Relaxed point defects in Zr18N36Zn16Ga (P3m1)

Each is one defect in a periodic cell, named by the atoms that it adds and removes. Nearby atoms may have rearranged, and its site needn't be the most stable one. Unless it was free, the lattice is the bulk crystal's, which may come from another functional.

One interstitial H atom (GaHN36Zn16Zr18), relaxed in r2SCAN with the lattice free:
72
Lattice="4.9215 8.5243 0 4.9215 -8.5243 0 0 -17.0485 -10.5315" pbc="T T T"
Zr 4.921 -21.8 -10.471
Zr 3.271 -18.941 -10.471
Zr 6.572 -18.941 -10.471
N 3.288 -17.042 -9.566
N 6.554 -17.042 -9.566
N 1.654 -14.21 -9.566
N 4.921 -14.211 -9.585
N 8.189 -14.21 -9.566
N 3.286 -11.382 -9.566
N 6.556 -11.382 -9.566
N 4.921 -19.894 -9.526
N 4.921 -8.529 -9.54
H 4.921 -8.529 -8.515
Zn 4.921 -19.894 -7.571
Zn 3.271 -17.079 -7.615
Zn 6.571 -17.079 -7.615
Zn 1.612 -14.207 -7.615
Zn 4.921 -14.211 -7.627
Zn 8.23 -14.207 -7.615
Zn 3.262 -11.348 -7.615
Zn 6.58 -11.348 -7.615
N 3.28 -15.159 -6.667
N 6.562 -15.159 -6.667
N 4.921 -12.317 -6.667
N 4.921 -18.003 -6.614
N 1.637 -12.316 -6.614
N 8.205 -12.316 -6.614
N 3.197 -9.524 -6.571
N 6.645 -9.524 -6.571
N 4.921 -6.538 -6.571
Zr 4.921 -10.385 -5.399
Zr 3.314 -7.601 -5.399
Zr 6.528 -7.601 -5.399
Zr 4.921 -16.115 -5.268
Zr 3.272 -13.259 -5.268
Zr 6.57 -13.259 -5.268
Zr 1.665 -10.408 -5.238
Zr 8.177 -10.408 -5.238
Zr 4.921 -4.769 -5.238
N 4.921 -14.211 -4.306
N 3.302 -11.375 -4.297
N 6.541 -11.375 -4.297
N 1.646 -8.508 -4.297
N 4.921 -8.529 -4.343
N 8.196 -8.508 -4.297
N 3.266 -5.703 -4.297
N 6.577 -5.703 -4.297
N 4.921 -2.846 -4.18
Zn 4.921 -8.529 -2.422
Zn 3.297 -5.705 -2.386
Zn 6.545 -5.705 -2.386
Zn 1.633 -2.823 -2.386
Zn 8.209 -2.823 -2.386
Zn 3.257 -0.01 -2.386
Zn 6.585 -0.01 -2.386
Zn 4.921 2.837 -2.391
Ga 4.921 -2.846 -2.321
N 3.347 -3.755 -1.395
N 6.495 -3.755 -1.395
N 4.921 -1.028 -1.395
N 3.282 1.89 -1.36
N 6.561 1.89 -1.36
N 4.921 4.73 -1.36
N 4.921 -6.646 -1.349
N 1.63 -0.946 -1.349
N 8.212 -0.946 -1.349
Zr 1.659 0.954 -0.032
Zr 4.921 0.952 -0.014
Zr 8.183 0.954 -0.032
Zr 3.289 3.779 -0.014
Zr 6.553 3.779 -0.014
Zr 4.921 6.604 -0.032
